Relaxed structures from a DFT study of a free-standing (001) film of 6 cation layers cut from polar orthorhombic (Pca21) ZrO2; polar axis c, with 1 × (3 O replaced by 2 N) on each face per 27 Å² cell, faces named by its polarization as cut

They can include metastable forms, forms that only their symmetry keeps from distorting, and reference structures, such as a clean host or a free molecule. Many lattices were held, and may come from another functional. Learned potentials proposed many of the starting structures, and made any amorphous part.

A film (4 N, 18 O and 12 Zr atoms), relaxed in r2SCAN+rVV10:
34
Lattice="5.0622 0 0 0 5.2732 0 0 0 28.9" pbc="T T F"
O 0.059 2.041 6.996
Zr 1.099 0.918 8.323
Zr 4.069 3.163 8.32
O 2.569 4.646 8.923
N 2.602 2.011 9.023
O 0.019 4.713 9.345
N 0.073 2.074 9.646
Zr 3.648 0.73 10.471
Zr 1.539 3.379 10.469
O 2.811 2.317 11.633
O 2.3 4.976 11.588
O 0.287 3.503 12.132
O 4.821 0.854 12.196
Zr 4.014 2.473 13.299
Zr 1.112 5.112 13.299
O 2.592 1.048 14.276
O 2.547 3.708 14.312
O 5.053 3.915 14.608
O 0.03 1.232 14.732
Zr 1.431 2.496 15.627
Zr 3.683 5.118 15.76
O 2.357 1.131 16.834
O 2.605 3.768 16.934
O 0.085 3.093 17.036
O 4.703 0.439 17.537
Zr 3.711 2.208 18.229
Zr 1.191 4.594 18.379
O 2.368 3.209 19.35
N 2.296 0.615 19.643
N 4.922 3.361 19.692
Zr 1.209 2.096 20.771
Zr 3.491 4.527 20.754
O 4.837 0.714 21.253
O 2.348 3.322 21.904

A film (4 N, 18 O and 12 Zr atoms), relaxed in r2SCAN+rVV10:
34
Lattice="5.0622 0 0 0 5.2732 0 0 0 28.9" pbc="T T F"
O 5.013 3.165 6.999
O 2.644 0.366 7.902
Zr 3.879 2.038 8.216
Zr 1.001 4.417 8.194
O 2.213 2.969 9.018
N 0.094 0.771 9.361
N 4.776 3.411 9.606
Zr 1.033 2.246 10.644
Zr 4.071 4.863 10.828
O 2.577 0.954 11.557
O 2.544 3.598 11.677
O 0.068 0.893 12.138
O 0.02 3.536 12.201
Zr 3.597 2.236 13.037
Zr 1.514 4.863 13.068
O 2.914 0.582 14.139
O 2.231 3.207 14.187
O 4.749 2.222 14.785
O 0.392 4.868 14.806
Zr 4.06 0.572 15.901
Zr 1.053 3.179 15.909
O 2.522 1.889 16.8
O 2.61 4.521 16.807
O 0.014 4.461 17.284
N 5.058 1.824 17.451
Zr 1.499 0.57 18.071
Zr 3.635 3.149 18.197
O 2.2 4.319 19.335
N 2.535 1.683 19.623
O 4.695 3.979 19.929
Zr 1.254 2.967 20.724
Zr 3.492 0.134 20.77
O 5.047 1.387 21.215
O 2.365 4.156 21.901

A film (4 N, 18 O and 12 Zr atoms), relaxed in r2SCAN+rVV10:
34
Lattice="5.0622 0 0 0 5.2732 0 0 0 28.9" pbc="T T F"
O 0.343 0.998 7.014
Zr 4.498 2.49 8.119
O 1.139 3.499 8.111
Zr 1.413 0.163 8.41
O 2.944 1.373 8.937
N 3.436 4.06 9.185
N 0.365 1.511 9.666
Zr 2.025 2.861 10.219
Zr 4.076 0.178 10.61
O 0.817 4.396 10.822
O 2.604 1.35 11.626
O 3.072 3.888 11.919
O 4.954 0.941 12.501
Zr 1.537 5.058 12.869
Zr 3.732 2.373 13.282
O 0.287 3.636 13.684
O 2.211 1.25 14.243
O 2.669 3.964 14.511
O 4.618 1.551 15.124
Zr 1.075 2.883 15.536
Zr 3.357 0.182 15.913
N 4.659 3.909 16.75
O 1.992 1.536 16.881
O 2.085 4.177 16.97
O 4.286 1.048 17.953
Zr 3.382 2.842 18.038
Zr 0.719 5.001 18.287
O 1.97 3.614 19.343
N 4.518 3.838 19.669
O 1.735 0.962 19.819
Zr 0.736 2.558 20.745
Zr 3.064 4.952 20.747
O 4.323 1.197 21.275
O 1.88 3.767 21.886

A film (4 N, 18 O and 12 Zr atoms), relaxed in r2SCAN+rVV10:
34
Lattice="5.0622 0 0 0 5.2732 0 0 0 28.9" pbc="T T F"
O 0.053 2.185 6.997
Zr 1.095 1.068 8.322
Zr 4.067 3.318 8.312
O 2.575 4.811 8.875
N 2.589 2.182 8.993
O 0.007 4.864 9.362
N 0.077 2.229 9.656
Zr 3.638 0.893 10.447
Zr 1.54 3.547 10.45
O 2.062 0.066 11.448
O 3.014 2.667 11.523
O 0.49 3.481 12.248
O 4.616 0.813 12.265
Zr 4.044 2.609 13.298
Zr 1.097 5.246 13.292
O 2.534 1.264 14.191
O 2.603 3.902 14.182
O 0.079 1.372 14.709
O 0.01 4.007 14.718
Zr 3.631 0.027 15.602
Zr 1.515 2.663 15.608
O 3.06 1.825 16.634
O 2.121 4.429 16.651
O 4.659 5.241 17.378
O 0.553 2.569 17.452
Zr 1.072 4.362 18.45
Zr 4.037 1.743 18.453
N 2.536 0.407 19.244
O 2.606 3.045 19.538
N 0.024 0.455 19.907
O 0.038 3.098 20.026
Zr 1.518 1.568 20.578
Zr 3.609 4.591 20.588
O 2.563 0.452 21.903

A film (4 N, 18 O and 12 Zr atoms), relaxed in r2SCAN+rVV10:
34
Lattice="5.0622 0 0 0 5.2732 0 0 0 28.7" pbc="T T F"
O 4.93 3.945 7.008
Zr 3.87 2.827 8.328
Zr 0.952 5.045 8.329
O 2.463 1.211 8.944
N 4.999 1.353 9.034
O 2.398 3.912 9.318
N 4.936 3.943 9.652
Zr 3.661 0.184 10.454
Zr 1.163 2.43 10.505
O 3.065 1.986 11.404
O 0.504 0.681 11.472
O 3.013 4.576 12.185
O 0.528 3.284 12.271
Zr 3.702 2.802 13.19
Zr 1.156 5.089 13.197
O 2.427 1.246 14.133
O 4.961 1.38 14.166
O 2.434 3.889 14.569
O 4.961 4.018 14.596
Zr 3.688 0.17 15.544
Zr 1.175 2.468 15.53
O 3.1 1.993 16.438
O 0.522 0.678 16.517
O 0.575 3.273 17.328
O 3.116 4.609 17.305
Zr 3.726 2.782 18.212
Zr 1.064 5.122 18.27
N 2.384 1.325 19.049
N 4.918 1.323 19.426
O 2.431 3.904 19.64
O 4.96 4.008 19.82
Zr 3.497 0.247 20.365
Zr 1.272 2.388 20.378
O 2.389 1.31 21.692

A film (4 N, 18 O and 12 Zr atoms), relaxed in r2SCAN+rVV10:
34
Lattice="5.0622 0 0 0 5.2732 0 0 0 29" pbc="T T F"
O 4.98 3.099 7.02
O 2.61 0.3 7.924
Zr 3.845 1.971 8.237
Zr 0.966 4.353 8.215
O 2.179 2.904 9.039
N 0.058 0.706 9.383
N 4.741 3.346 9.627
Zr 0.999 2.181 10.664
Zr 4.033 4.795 10.851
O 2.54 0.888 11.582
O 2.511 3.53 11.696
O 0.031 0.828 12.16
O 5.045 3.466 12.222
Zr 3.567 2.164 13.065
Zr 1.474 4.798 13.084
O 2.898 0.487 14.156
O 2.164 3.119 14.188
O 4.675 2.168 14.843
O 0.346 4.81 14.812
Zr 4.006 0.492 15.935
Zr 1.036 3.131 15.916
O 2.48 1.829 16.84
O 2.528 4.464 16.778
O 0 4.401 17.305
O 5.032 1.77 17.417
Zr 3.539 3.136 18.15
Zr 1.512 0.478 18.335
N 2.833 4.588 19.372
N 2.451 1.955 19.616
O 0.333 5.032 19.962
Zr 3.728 0.691 20.763
Zr 1.545 3.584 20.784
O 4.962 2.364 21.074
O 2.593 4.838 21.98
